Relaxed structures: amorphous SiO2/HfO2 with an oxide layer of 50% Ag and 50% La

Each slab has the added oxide between SiO2 below and HfO2 above. Learned potentials melted, quenched and relaxed it. DFT then relaxed only its middle, for up to 12 steps.

A slab (Ag4Hf24La4O104Si24), relaxed in r2SCAN:
160
Lattice="10.5 0 0 0 10.5 0 0 0 29" pbc="T T F"
O 4.816 9.271 5.368
O 5.303 1.534 5.494
O 2.946 6.941 5.591
O 7.318 10.379 5.579
O 1.127 8.597 5.682
O 5.71 4.229 5.795
Si 5.718 0.02 5.941
O 1.994 0.681 6.011
O 5.503 6.865 6.076
Si 4.252 7.87 6.083
O 0.053 6.23 6.158
O 3.381 3.003 6.342
O 7.854 5.862 6.293
Si 1.434 7.113 6.277
O 9.991 10.393 6.285
Si 5.011 2.874 6.376
O 0.699 2.908 6.451
Si 1.025 9.971 6.51
Si 8.499 0.38 6.591
O 8.59 2.023 6.568
Si 6.28 5.552 6.582
Si 2.096 2.129 6.767
Si 9.253 5.872 7.126
Si 9.8 2.844 7.298
O 5.594 0.103 7.564
O 3.852 8.416 7.55
O 9.397 4.352 7.664
O 5.571 2.79 7.92
O 1.685 7.072 7.896
O 1.512 9.627 8.04
O 8.112 10.235 8.034
O 6.005 5.307 8.183
O 2.183 1.842 8.371
O 9.069 6.907 8.389
Si 2.499 8.381 8.432
O 10.091 1.973 8.635
Si 6.66 10.375 8.746
Si 5.738 3.947 9.059
Si 1.018 2.335 9.371
O 5.976 9.007 9.505
O 1.28 3.929 9.563
O 6.65 0.969 9.948
O 4.422 4.295 9.934
O 3.184 8.596 9.893
O 7.008 3.541 9.96
Si 9.62 6.689 9.95
O 0.756 6.897 10.006
Si 1.028 5.304 10.405
Si 4.744 8.448 10.454
O 9.861 5.172 10.639
O 0.94 1.493 10.739
Si 7.257 2.193 10.846
O 4.758 6.823 10.84
O 8.831 1.868 11.025
O 8.858 7.629 10.999
Si 4.05 5.343 11.139
O 2.401 5.446 11.257
O 9.916 9.909 11.407
Si 10.086 1.012 11.568
O 4.836 9.322 11.82
Si 9.55 8.521 12.189
O 6.656 2.507 12.314
O 4.539 4.716 12.519
Ag 2.252 1.178 12.813
O 0.293 7.857 12.975
O 10.39 1.391 13.076
O 4.403 1.145 13.154
O 8.442 8.828 13.325
Si 4.853 10.088 13.278
Ag 2.189 8.586 13.388
Ag 8.545 2.978 13.663
Hf 5.216 3.067 13.748
Ag 4.621 6.798 13.74
O 6.352 10.142 13.916
O 3.979 9.13 14.28
Si 7.35 9.015 14.515
O 5.902 4.841 14.657
O 3.531 3.361 14.913
O 8.888 6.025 14.936
O 6.504 7.745 15.023
La 10.377 0.115 15.103
O 1.818 1.301 15.154
La 0.443 6.426 15.338
O 6.028 2.322 15.412
O 9.158 2.06 15.592
Si 2.252 2.723 15.681
Hf 7.12 5.842 15.747
O 1.125 3.906 15.84
O 8.194 9.569 15.789
O 0.655 8.618 16.094
Hf 7.609 2.281 16.646
O 7.316 4.196 16.918
La 4.753 4.058 17.115
O 2.696 2.599 17.296
O 5.729 6.228 17.29
La 4.706 8.937 17.318
O 6.662 0.484 17.534
O 10.348 5.56 17.545
O 2.766 7.812 17.54
O 10.054 0.214 17.647
O 2.836 5.241 17.752
O 2.801 10.416 17.752
Hf 1.237 4.145 17.946
Hf 8.249 9.522 17.866
Hf 1.197 9.068 18.034
O 6.891 8.243 18.312
O 9.65 8.187 18.323
O 8.205 2.295 18.723
O 4.806 2.457 18.871
Hf 2.946 1.289 19.109
O 1.011 2.518 19.161
Hf 9.925 1.322 19.331
Hf 10.008 6.494 19.302
Hf 2.988 6.626 19.261
Hf 6.235 6.55 19.276
Hf 6.306 1.279 19.36
O 4.606 7.804 19.401
O 1.254 7.716 19.559
O 1.153 0.016 19.746
O 4.684 0.086 19.725
O 4.704 5.249 19.737
O 8.14 5.722 19.695
O 1.137 5.18 19.776
O 8.201 10.446 19.756
O 2.922 1.196 21.402
O 6.418 1.193 21.404
O 9.923 1.192 21.409
O 2.924 6.446 21.41
O 6.42 6.443 21.413
O 9.919 6.442 21.413
O 2.917 3.919 21.605
O 6.418 3.918 21.604
O 9.923 3.915 21.604
O 2.918 9.171 21.608
O 6.421 9.165 21.603
O 9.92 9.166 21.6
Hf 1.17 5.031 21.897
Hf 4.669 5.033 21.898
Hf 8.172 5.032 21.895
Hf 1.169 10.283 21.889
Hf 4.671 10.28 21.891
Hf 8.169 10.281 21.89
Hf 2.919 2.443 22.99
Hf 6.418 2.445 22.988
Hf 9.92 2.446 22.991
Hf 2.919 7.696 22.994
Hf 6.421 7.694 22.995
Hf 9.92 7.698 22.992
O 1.177 1.15 23.363
O 4.671 1.15 23.362
O 8.163 1.153 23.36
O 1.168 3.59 23.423
O 4.666 3.59 23.418
O 8.171 3.592 23.415
O 1.176 6.403 23.366
O 4.67 6.4 23.372
O 8.172 6.402 23.368
O 1.165 8.843 23.417
O 4.671 8.84 23.416
O 8.171 8.844 23.416

A slab (Ag4Hf24La4O104Si24), relaxed in r2SCAN:
160
Lattice="10.5 0 0 0 10.5 0 0 0 29" pbc="T T F"
O 3.835 1.949 5.303
O 5.42 7.312 5.302
O 4.566 9.791 5.385
O 4.214 4.76 5.55
O 7.179 9.641 5.463
O 2.009 0.063 5.736
O 2.869 7.014 5.841
O 0.617 8.298 5.793
O 9.753 10.49 5.795
Si 3.579 0.453 5.946
O 0.619 5.64 5.929
Si 5.799 8.831 5.868
Si 4.319 6.324 6.045
Si 3.627 3.347 6.149
O 7.817 1.751 6.152
Si 8.202 0.136 6.275
O 2.006 3.444 6.326
Si 0.658 9.84 6.291
O 9.778 3.491 6.437
Si 1.352 7.005 6.389
Si 0.667 4.243 6.759
Si 8.435 2.931 7.137
O 3.978 0.544 7.524
O 4.425 3.103 7.545
O 5.976 8.555 7.461
O 4.625 6.351 7.648
O 7.401 4.099 7.66
O 0.725 9.852 7.9
O 8.092 10.269 7.87
O 1.272 7.04 8.023
Si 4.677 1.736 8.383
O 0.771 4.534 8.357
O 8.822 2.155 8.504
Si 5.634 7.336 8.474
O 6.238 1.427 8.707
Si 7.788 0.97 8.918
O 6.863 6.361 8.924
Si 7.058 4.737 9.095
Si 1.279 5.877 9.172
Ag 8.658 7.584 9.423
Si 0.937 9.49 9.492
O 2.472 8.904 9.606
O 4.041 1.473 9.805
O 4.848 7.811 9.819
O 5.749 4.246 9.878
O 2.717 6.216 9.85
O 8.342 4.54 10.054
O 10.361 8.479 10.052
Si 3.273 7.689 10.304
O 0.881 0.301 10.528
O 7.909 0.564 10.455
O 0.311 5.767 10.465
O 2.655 2.854 11.217
Si 3.945 1.843 11.343
Si 5.42 4.367 11.505
Si 8.308 4.194 11.633
O 8.603 2.656 11.91
O 5.149 2.817 11.908
O 4.379 5.464 11.886
O 3.065 7.918 11.924
Si 8.118 1.068 12.002
Si 0.527 0.31 12.119
Si 0.319 5.666 12.064
O 6.883 4.687 12.236
O 3.864 0.686 12.427
O 9.265 5.258 12.437
O 9.436 0.206 12.466
Si 1.925 3.019 12.613
O 1.125 4.422 12.676
O 0.897 1.756 12.823
O 0.694 7.024 12.806
O 1.239 9.595 12.912
O 6.929 0.827 13.017
Ag 4.878 9.113 12.986
Si 1.887 8.123 13.101
Ag 4.519 6.258 13.784
O 2.899 2.999 13.882
La 4.843 1.542 14.505
O 2.493 7.868 14.546
Ag 8.126 9.847 14.498
La 7.899 5.658 14.663
O 6.36 3.84 15.117
O 5.208 9.778 15.109
O 7.648 7.789 15.196
O 9.272 3.93 15.441
La 1.329 2.874 15.629
O 5.086 6.611 15.789
O 7.898 1.036 16.099
O 2.989 1.313 16.174
Hf 6.042 8.437 16.205
Hf 7.834 2.951 16.43
O 3.28 4.093 16.407
Hf 5.219 4.755 16.694
La 2.701 7.629 16.938
O 7.206 5.316 17.274
O 5.969 2.862 17.472
O 7 9.387 17.733
O 9.848 9.588 17.708
O 1.394 5.788 17.752
O 4.704 8.334 17.846
O 1.258 2.575 17.912
O 2.028 9.611 17.914
Hf 8.412 0.331 18.059
O 8.856 2.401 18.058
Hf 2.829 0.964 18.154
Hf 2.742 4.329 18.383
O 4.336 5.462 18.353
O 4.571 0.398 18.906
O 9.178 6.966 18.878
O 3.721 2.72 19.067
Hf 7.624 5.75 19.198
Hf 5.733 9.247 19.311
Hf 0.51 9.576 19.327
Hf 5.641 2.303 19.397
Hf 0.247 6.001 19.433
Hf 10.346 2.609 19.474
O 9.352 4.452 19.53
O 6.903 0.618 19.742
O 9.635 0.67 19.681
O 1.63 0.733 19.87
O 6.693 4.019 19.893
O 1.403 4.179 19.937
O 6.725 7.526 19.875
O 1.321 7.714 19.854
O 0.264 2.383 21.538
O 5.509 2.398 21.537
O 0.268 5.886 21.54
O 5.513 5.888 21.537
O 0.261 9.392 21.533
O 5.511 9.386 21.53
O 2.788 2.392 21.736
O 8.037 2.392 21.732
O 2.791 5.89 21.733
O 8.043 5.886 21.726
O 2.788 9.391 21.725
O 8.035 9.388 21.736
Hf 1.673 0.64 22.019
Hf 6.925 0.64 22.018
Hf 1.675 4.141 22.024
Hf 6.922 4.141 22.022
Hf 1.675 7.641 22.017
Hf 6.924 7.635 22.018
Hf 4.259 2.392 23.123
Hf 9.509 2.388 23.12
Hf 4.26 5.891 23.122
Hf 9.508 5.886 23.12
Hf 4.259 9.39 23.113
Hf 9.511 9.387 23.118
O 0.302 0.635 23.492
O 3.112 0.639 23.544
O 5.551 0.642 23.485
O 8.362 0.641 23.546
O 0.302 4.136 23.494
O 5.553 4.143 23.497
O 8.361 4.141 23.548
O 0.302 7.643 23.486
O 3.112 7.644 23.544
O 5.553 7.641 23.489
O 8.362 7.633 23.546
O 3.111 4.144 23.554

A slab (Ag4Hf24La4O104Si24), relaxed in r2SCAN:
160
Lattice="10.5 0 0 0 10.5 0 0 0 29" pbc="T T F"
O 3.696 0.195 5.232
O 1.957 2.213 5.269
O 0.95 10.071 5.319
O 6.264 9.827 5.432
O 7.103 7.134 5.605
O 8.821 9.131 5.615
Si 2.177 0.62 5.692
O 6.562 4.452 5.7
O 9.173 5.46 5.696
O 1.336 4.87 5.786
O 0.394 7.495 5.947
O 3.919 3.954 6.044
Si 5.102 0.3 6.088
Si 2.313 3.588 6.136
Si 7.601 5.665 6.142
Si 7.304 8.705 6.06
Si 10.387 9.056 6.103
O 5.554 1.892 6.208
Si 0.138 5.901 6.296
Si 5.445 3.518 6.502
O 2.238 0.575 7.3
O 10.259 9.547 7.645
O 4.855 10.169 7.572
O 2.057 3.175 7.683
O 6.982 8.707 7.673
O 7.612 5.646 7.765
O 0.058 5.784 7.911
O 5.776 3.847 8.092
Si 1.889 1.726 8.368
Si 5.565 8.991 8.438
O 4.657 7.613 8.478
O 0.335 1.472 8.764
Si 6.919 4.729 8.896
O 2.023 6.991 8.895
Si 10.296 10.442 8.974
O 7.922 3.444 9.339
Si 0.727 6.121 9.321
O 2.964 1.484 9.54
Si 3.438 7.396 9.541
O 8.833 0.62 9.568
O 5.989 9.325 9.954
O 6.399 5.658 10.072
O 0.579 9.611 10.108
Si 8.222 2.059 10.198
O 1.172 4.81 10.175
O 10.198 6.957 10.249
O 3.145 8.839 10.276
O 3.878 6.166 10.477
O 6.833 1.596 10.874
Si 3.077 1.547 11.144
Si 1.855 9.398 11.086
O 8.006 8.002 11.188
Si 5.297 5.945 11.257
Si 6.538 8.683 11.339
O 9.121 2.628 11.454
Si 9.153 6.896 11.489
O 2.509 2.978 11.553
Si 1.678 4.355 11.64
O 2.096 0.374 11.749
O 4.496 1.186 11.739
O 8.73 5.329 11.658
O 5.591 7.468 11.849
Si 6.052 1.046 12.167
O 5.348 4.804 12.331
O 1.63 8.34 12.271
Si 9.254 3.96 12.391
O 6.437 9.934 12.389
O 0.382 3.998 12.611
O 2.43 5.385 12.585
O 9.818 7.325 12.904
Si 0.641 8.039 13.518
Ag 0.763 1.513 13.571
O 6.285 1.796 13.562
O 8.635 3.868 13.864
O 0.234 9.499 14.121
O 2.515 2.772 14.524
La 5.899 4.306 14.471
Hf 2.267 4.802 14.499
Ag 4.907 8.216 14.494
O 6.499 6.689 14.615
O 1.264 7.068 14.658
O 3.919 5.249 15.215
O 9.166 1.533 15.4
O 8.085 9.377 15.579
O 4.194 10.377 15.601
La 6.596 0.856 15.708
Hf 9.303 3.559 15.848
Hf 9.965 10.21 15.789
O 0.774 4.652 15.9
Hf 7.712 7.408 15.88
Hf 3.191 1.604 15.985
O 9.084 5.984 16.005
O 4.94 2.477 16.244
O 1.169 0.72 16.392
O 7.429 3.536 16.369
Hf 0.514 6.564 16.604
Ag 3.286 8.786 16.672
O 10.417 8.56 16.924
O 2.389 7.039 17.456
O 6.638 7.481 17.498
O 10.021 2.973 17.696
O 2.636 2.244 17.841
O 6.637 0.836 18.195
Hf 0.725 1.365 18.327
O 9.424 0.085 18.414
La 6.301 3.399 18.482
O 10.215 6.597 18.453
O 4.311 4.89 18.852
Hf 10.405 8.579 19.026
O 1.31 10.073 19.002
O 7.579 5.264 19.16
Hf 3.039 6.517 19.287
Hf 3.065 3.377 19.448
Hf 6.77 7.015 19.369
La 9.939 4.537 19.524
O 1.792 4.972 19.49
Hf 7.83 0.453 19.581
Ag 3.423 10.043 19.657
O 8.319 8.329 19.838
O 8.249 2.325 19.93
O 4.832 7.538 19.889
O 4.745 2.435 19.99
O 1.235 2.462 19.979
O 1.473 7.709 20.015
O 3.102 0.997 21.598
O 6.607 0.997 21.598
O 10.106 0.996 21.599
O 3.11 6.248 21.598
O 6.612 6.247 21.595
O 10.107 6.246 21.597
O 3.111 3.524 21.798
O 6.613 3.526 21.795
O 10.11 3.525 21.797
O 3.11 8.776 21.793
O 6.609 8.775 21.79
O 10.11 8.774 21.793
Hf 1.359 2.413 22.084
Hf 4.862 2.414 22.083
Hf 8.36 2.412 22.084
Hf 1.36 7.663 22.08
Hf 4.859 7.663 22.078
Hf 8.36 7.663 22.077
Hf 3.111 4.998 23.185
Hf 6.613 5.002 23.183
Hf 10.11 4.998 23.184
Hf 6.608 10.247 23.182
Hf 10.108 10.249 23.183
Hf 3.108 10.25 23.183
O 1.357 1.044 23.557
O 4.857 1.045 23.555
O 8.358 1.045 23.559
O 1.359 3.852 23.612
O 4.863 3.855 23.609
O 8.361 3.856 23.609
O 1.361 6.294 23.553
O 4.862 6.295 23.552
O 8.36 6.298 23.556
O 1.359 9.104 23.605
O 4.86 9.103 23.606
O 8.357 9.104 23.602

A slab (Ag4Hf24La4O104Si24), relaxed in r2SCAN:
160
Lattice="10.5 0 0 0 10.5 0 0 0 29" pbc="T T F"
O 6.327 1.685 5.241
O 8.274 3.358 5.16
O 5.627 4.313 5.475
O 10.084 5.055 5.569
O 4.597 10.316 5.601
O 1.891 0.118 5.7
Si 6.782 3.162 5.732
O 0.167 2.249 5.875
Si 9.652 3.538 6.016
O 1.067 7.062 6.022
O 9.02 7.674 6.042
O 9.786 10.264 6.001
O 7.184 9.766 6.104
Si 5.993 0.391 6.169
O 3.271 8.268 6.241
O 3.303 5.57 6.317
Si 3.222 9.884 6.322
Si 0.534 0.724 6.404
Si 10.114 6.482 6.38
Si 8.67 9.215 6.532
Si 4.653 4.762 6.741
Si 2.508 6.942 6.734
O 6.888 3.154 7.36
O 4.352 3.371 7.578
O 9.363 3.619 7.599
O 5.704 0.952 7.693
O 5.41 5.811 7.707
O 3.261 10.345 7.874
O 0.81 0.624 8.033
O 9.987 6.098 7.972
Si 5.638 2.513 8.166
O 8.748 9.251 8.153
O 2.224 7.022 8.326
Si 9.175 4.836 8.638
O 6.569 7.898 8.651
Si 2.168 0.381 8.923
O 7.698 5.417 8.902
Si 6.348 6.304 8.907
Si 7.669 8.925 9.307
O 5.914 2.363 9.745
Si 1.994 7.816 9.735
O 1.945 9.43 9.713
O 7.086 10.329 9.806
O 2.457 1.54 10.001
O 9.762 4.343 10.039
O 5.522 6.094 10.281
O 8.399 2.035 10.438
O 0.582 7.34 10.435
Si 6.947 1.293 10.511
O 8.453 8.13 10.511
O 3.113 7.251 10.778
Si 9.438 3.11 11.04
O 0.344 2.412 11.339
Si 4.657 7.003 11.317
Si 9.886 8.084 11.255
Si 1.887 1.972 11.514
O 10.321 9.582 11.627
O 5.382 8.333 11.731
O 6.38 1.006 11.965
O 2.779 3.051 12.3
O 1.844 0.621 12.411
Ag 4.729 2.229 12.356
O 8.775 3.764 12.368
O 4.299 6.006 12.598
O 9.795 7.219 12.645
Si 0.709 10.072 12.914
La 1.755 6.428 13.291
La 6.472 9.45 13.446
O 1.589 8.848 13.518
O 0.434 4.634 13.63
Si 9.386 4.376 13.735
O 10.136 0.238 13.895
Si 4.758 6.041 14.185
Si 9.269 7.247 14.244
O 8.51 5.728 14.254
O 7.245 1.145 14.492
O 5.543 7.381 14.542
O 8.269 8.419 14.524
Ag 3.265 9.747 14.514
Ag 3.109 2.549 14.606
O 5.622 4.717 14.601
O 8.819 3.432 14.935
O 3.335 6.125 14.996
Hf 9.207 1.395 15.188
O 0.071 7.066 15.178
O 5.158 9.998 15.404
Hf 7.19 4.718 15.776
O 0.487 1.872 16.015
Hf 6.13 1.096 16.125
O 4.367 2.056 16.331
O 8.226 0.842 16.815
La 4.586 7.638 16.839
O 6.943 3.195 16.917
O 6.844 6.295 16.918
La 0.748 7.401 17.517
O 2.652 8.699 17.672
O 2.539 3.524 17.848
O 9.409 8.861 17.751
O 6.244 8.983 17.843
Hf 0.858 2.333 17.863
O 9.63 3.528 17.869
Hf 7.838 7.704 18.058
O 6.021 1.28 18.232
O 2.281 0.933 18.381
Hf 4.022 2.074 18.366
Hf 8.058 2.141 18.461
O 3.89 6.017 18.461
O 9.051 6.25 18.559
O 10.024 1.144 18.811
O 1.023 5.853 19.172
Hf 2.705 4.77 19.437
Hf 2.76 9.7 19.434
Hf 9.778 4.672 19.52
Hf 9.514 9.916 19.532
Hf 6.026 10.088 19.543
Ag 5.691 5.618 19.675
O 4.271 0.58 19.752
O 7.818 0.576 19.794
O 0.904 3.398 19.944
O 4.24 3.378 19.897
O 7.836 8.515 19.929
O 0.851 8.94 19.86
O 8.044 3.507 19.954
O 4.434 8.613 19.956
O 2.639 4.6 21.612
O 6.14 4.604 21.614
O 9.631 4.604 21.614
O 2.639 9.849 21.608
O 6.14 9.852 21.609
O 9.63 9.853 21.609
O 2.642 2.074 21.803
O 6.144 2.076 21.809
O 9.641 2.077 21.807
O 2.641 7.323 21.805
O 6.141 7.325 21.809
O 9.64 7.326 21.807
Hf 0.892 3.189 22.095
Hf 4.392 3.189 22.095
Hf 7.891 3.194 22.098
Hf 0.892 8.437 22.091
Hf 4.393 8.438 22.092
Hf 7.891 8.443 22.095
Hf 2.642 0.602 23.19
Hf 6.142 0.603 23.194
Hf 9.64 0.604 23.193
Hf 2.641 5.852 23.195
Hf 6.142 5.853 23.199
Hf 9.64 5.854 23.198
O 0.893 1.749 23.62
O 4.391 1.748 23.621
O 7.892 1.751 23.621
O 0.89 4.558 23.566
O 4.391 4.558 23.568
O 7.889 4.56 23.576
O 0.892 7 23.621
O 4.391 7 23.622
O 7.893 7.002 23.623
O 0.889 9.808 23.56
O 4.391 9.807 23.563
O 7.889 9.809 23.571

A slab (Ag4Hf24La4O104Si24), relaxed in r2SCAN:
160
Lattice="10.5 0 0 0 10.5 0 0 0 29" pbc="T T F"
O 10.432 10.447 5.009
O 2.629 0.649 5.11
O 0.204 5.222 5.107
O 7.85 9.579 5.133
O 2.8 4.302 5.227
O 0.784 2.546 5.288
O 5.471 4.987 5.339
O 8.093 5.905 5.298
O 6.049 7.687 5.492
O 9.876 7.841 5.461
O 5.212 10.276 5.506
Si 1.084 0.961 5.591
Si 1.238 4.073 5.688
Si 9.383 9.387 5.702
O 4.524 2.376 5.822
Si 6.55 6.152 5.805
Si 9.622 6.257 5.808
Si 4.257 4.004 5.922
Si 6.425 9.243 5.89
Si 4.026 0.804 5.979
O 1.032 0.646 7.178
O 1.184 4.244 7.3
O 9.28 9.691 7.307
O 6.723 6.075 7.4
O 9.85 6.064 7.426
O 3.598 0.367 7.512
O 4.113 4.438 7.479
O 6.734 9.429 7.492
Si 2.177 0.593 8.301
O 7.815 1.216 8.346
Si 0.467 5.274 8.32
Si 8.024 10.09 8.256
O 5.628 2.714 8.626
O 2.783 2.154 8.726
Si 4.041 3.228 8.66
O 1.788 6.051 8.908
Si 6.049 6.488 8.889
O 4.4 6.439 9.102
Si 6.934 2.071 9.41
O 10.192 4.507 9.489
O 8.502 9.475 9.632
O 1.55 10.42 9.605
O 6.322 7.945 9.652
Si 3.107 5.717 9.837
O 3.575 4.144 9.927
O 10.412 1.966 10.079
O 7.993 3.129 10.056
O 6.891 5.73 10.109
Ag 2.577 8.332 10.28
Si 9.572 3.34 10.417
O 6.421 1.083 10.573
O 0.21 7.869 10.591
Si 0.648 0.72 10.782
Si 9.453 8.814 10.756
Si 6.942 7.177 10.989
O 2.701 5.95 11.385
O 10.065 10.226 11.439
O 8.33 7.852 11.511
O 4.277 0.204 11.761
O 1.81 1.282 11.793
Si 5.516 1.264 11.921
O 4.853 2.756 11.862
O 9.847 3.724 11.949
O 6.074 6.956 12.32
O 2.194 9.269 12.377
La 2.833 3.649 12.488
Ag 6.493 3.985 12.537
Si 2.864 0.18 12.574
La 0.996 7.361 12.97
O 6.342 1.066 13.27
O 7.915 5.126 13.638
O 9.956 8.858 13.941
O 3.075 0.822 14.025
Hf 9.74 4.027 13.983
O 7.164 8.748 14.15
O 0.891 2.724 14.213
Hf 6.818 6.694 14.153
Ag 10.451 0.602 14.268
O 2.753 7.247 14.314
O 3.677 3.569 14.536
O 0.096 5.63 14.587
Si 8.66 8.768 14.882
O 5.085 6.325 15.134
La 5.941 0.052 15.239
O 8.477 7.207 15.428
Hf 2.309 2.045 15.597
Si 3.681 7.186 15.578
O 9.073 3.702 15.784
O 8.705 10.135 15.775
O 4.243 8.688 16.009
Hf 4.402 4.51 16.185
O 6.175 3.793 16.288
O 3.766 0.704 16.605
Hf 9.658 5.839 16.608
O 3.113 6.146 16.701
O 1.071 1.332 16.928
O 2.774 3.48 16.866
O 6.807 1.316 17.048
O 2.044 9.025 17.224
O 6.957 9.021 17.231
Si 3.497 9.677 17.151
Hf 7.836 3.136 17.28
O 0.545 4.867 17.588
O 10.118 7.453 17.681
O 8.087 5.161 17.769
Hf 8.258 10.471 17.808
O 5.348 6.731 18.032
O 9.166 1.891 18.242
O 4.413 4.325 18.436
Hf 2.303 4.907 18.421
O 4.4 9.657 18.496
O 9.972 10.023 18.728
Hf 0.579 1.408 18.829
Hf 5.993 8.39 18.825
Hf 0.899 8.527 18.769
La 5.057 1.74 18.899
O 6.763 3.24 19.045
Hf 6.235 5.232 18.984
O 1.893 6.757 19.349
O 1.851 3.117 19.413
O 7.012 10.377 19.449
O 1.81 10.396 19.509
Ag 9.622 5.949 19.602
O 7.35 6.94 19.669
O 5.675 8.625 20.918
O 5.702 5.3 20.988
O 0.448 1.516 21.1
O 0.557 5.061 21.117
O 0.487 8.466 21.061
O 5.815 1.61 21.242
O 3.08 5.114 21.244
O 3.003 8.575 21.185
O 3.02 1.457 21.33
Hf 2.18 3.321 21.472
O 8.275 4.814 21.534
Hf 1.973 6.776 21.49
Hf 7.006 10.27 21.478
Hf 1.891 10.272 21.555
Hf 7.216 6.641 21.661
O 8.251 8.666 21.705
O 8.326 1.182 22.13
Hf 7.127 3.119 22.62
Hf 4.49 8.549 22.599
Hf 9.854 5 22.718
Hf 4.609 5.249 22.753
Hf 9.912 8.341 22.756
Hf 4.542 1.362 22.852
Hf 10.087 1.662 22.851
O 3.766 3.326 22.922
O 0.85 3.325 22.997
O 5.838 7.078 23.035
O 5.785 10.085 23.048
O 0.66 6.752 23.06
O 3.346 6.866 23.088
O 8.72 6.692 23.179
O 0.258 10.237 23.204
O 3.235 10.209 23.161
O 6.298 4.605 23.539
O 8.937 3.272 23.56
O 6.067 2.053 23.86

A slab (Ag4Hf24La4O104Si24), relaxed in r2SCAN:
160
Lattice="10.5 0 0 0 10.5 0 0 0 29" pbc="T T F"
O 8.019 7.15 5.188
O 6.321 9.27 5.293
O 5.318 6.712 5.44
O 8.17 0.663 5.643
O 4.869 4.063 5.581
O 5.598 1.404 5.815
O 0.346 6.641 5.835
Si 6.573 7.713 5.766
O 3.066 2.214 5.993
Si 6.651 0.181 6.08
O 2.818 5.676 6.087
O 0.367 1.914 6.231
Si 4.449 5.534 6.181
Si 9.285 6.987 6.226
Si 4.62 2.615 6.313
O 8.524 3.012 6.412
Si 9.27 1.555 6.508
O 1.88 10.378 6.558
Si 1.857 1.486 6.79
Si 1.638 6.504 6.837
O 9.398 8.479 6.879
O 8.886 5.684 7.109
O 2.342 7.92 7.157
O 6.735 7.722 7.386
Si 8.494 4.187 7.525
O 6.513 10.289 7.678
O 9.37 0.597 7.832
O 4.791 5.529 7.776
Si 1.972 9.331 7.792
O 4.869 2.918 7.915
Si 9.541 9.507 8.135
O 7.057 4.287 8.225
O 1.124 5.967 8.304
O 2.27 1.735 8.378
Si 6.81 8.898 8.496
O 9.59 3.572 8.553
Si 5.484 4.293 8.57
O 0.569 9.319 8.628
O 3.149 9.835 8.784
O 8.346 9.056 9.117
Si 0.251 4.764 9.17
Si 2.926 0.796 9.561
O 5.912 8.597 9.793
O 1.216 3.888 10.087
O 5.146 4.421 10.147
Ag 10.426 1.717 10.182
O 9.876 5.661 10.169
O 4.255 1.193 10.361
Ag 0.054 7.701 10.387
O 1.845 0.632 10.762
Si 6 8.14 11.354
O 5.354 6.662 11.534
Si 4.786 5.121 11.562
O 7.544 8.094 11.827
La 0.355 4.566 12.146
O 3.271 5.352 12.079
O 5.074 9.055 12.34
La 3.489 0.618 12.4
O 10.035 2.323 12.402
O 9.99 8.724 12.432
O 2.231 9.094 12.644
O 9.312 6.175 12.699
O 5.609 4.331 12.766
Si 8.765 7.646 12.831
Si 0.783 9.084 13.381
La 3.495 7.289 13.517
O 1.763 2.497 13.646
Si 0.195 1.74 13.741
O 0.53 0.135 13.849
Ag 6.47 9.557 14.078
O 8.263 8.022 14.338
Si 5.38 4.561 14.374
O 0.998 7.813 14.399
O 1.783 4.953 14.554
O 4.037 3.592 14.749
O 5.106 6.096 14.722
Si 2.386 3.455 14.832
O 3.76 1.039 14.951
O 9.954 2.31 15.032
O 6.387 3.712 15.354
O 9.422 5.602 15.382
O 6.251 0.651 15.57
O 4.119 9.009 15.728
Hf 0.841 6.205 15.866
Si 3.384 10.431 16.046
Hf 8.411 7.135 16.175
Hf 5.153 2.296 16.257
O 2.064 2.89 16.27
O 1.832 10.139 16.434
La 8.976 3.597 16.578
O 6.704 8.234 16.576
O 2.392 7.181 16.701
O 10.183 7.733 16.915
Hf 6.937 10.218 17.121
Hf 4.65 7.809 17.341
O 3.93 0.72 17.433
O 8.829 0.06 17.487
O 0.465 5.038 17.507
O 7.697 5.79 17.486
O 6.771 1.891 17.631
Hf 1.404 8.686 17.664
O 4.496 5.948 17.806
O 4.232 3.212 17.87
O 0.3 1.835 18.083
Hf 2.327 2.265 18.169
O 5.646 9.376 18.446
Si 9.919 0.59 18.596
O 3.225 8.737 18.611
O 0.268 9.749 18.939
O 8.647 3.723 19.045
Hf 4.241 4.788 19.333
O 2.244 3.796 19.413
Hf 7.532 5.439 19.423
Hf 7.271 2.301 19.509
Hf 0.696 5.159 19.491
Hf 4.17 10.318 19.536
O 6.073 3.877 19.622
O 2.595 1.01 19.785
O 9.018 1.086 19.879
O 2.177 6.309 19.902
O 5.732 1.044 20.023
O 5.787 6.318 20.008
O 9.37 6.265 19.958
Ag 9.111 8.801 20.268
O 0.545 4.947 21.623
O 4.04 4.948 21.626
O 7.55 4.95 21.625
O 0.54 10.198 21.618
O 4.05 10.199 21.619
O 7.545 10.2 21.618
O 0.549 2.226 21.806
O 4.043 2.227 21.812
O 7.546 2.226 21.812
O 0.546 7.472 21.816
O 4.045 7.474 21.814
O 7.543 7.475 21.814
Hf 2.295 1.109 22.097
Hf 5.795 1.109 22.1
Hf 9.297 1.107 22.099
Hf 2.295 6.355 22.108
Hf 5.794 6.358 22.105
Hf 9.294 6.356 22.108
Hf 0.547 3.691 23.204
Hf 4.044 3.691 23.207
Hf 7.548 3.691 23.205
Hf 0.545 8.942 23.203
Hf 4.046 8.943 23.203
Hf 7.545 8.946 23.203
O 2.295 2.538 23.632
O 5.795 2.545 23.628
O 9.299 2.542 23.625
O 2.291 4.982 23.582
O 5.795 4.985 23.576
O 9.299 4.984 23.583
O 2.297 7.792 23.634
O 5.793 7.795 23.632
O 9.293 7.794 23.631
O 2.292 10.232 23.565
O 5.797 10.238 23.575
O 9.294 10.236 23.573
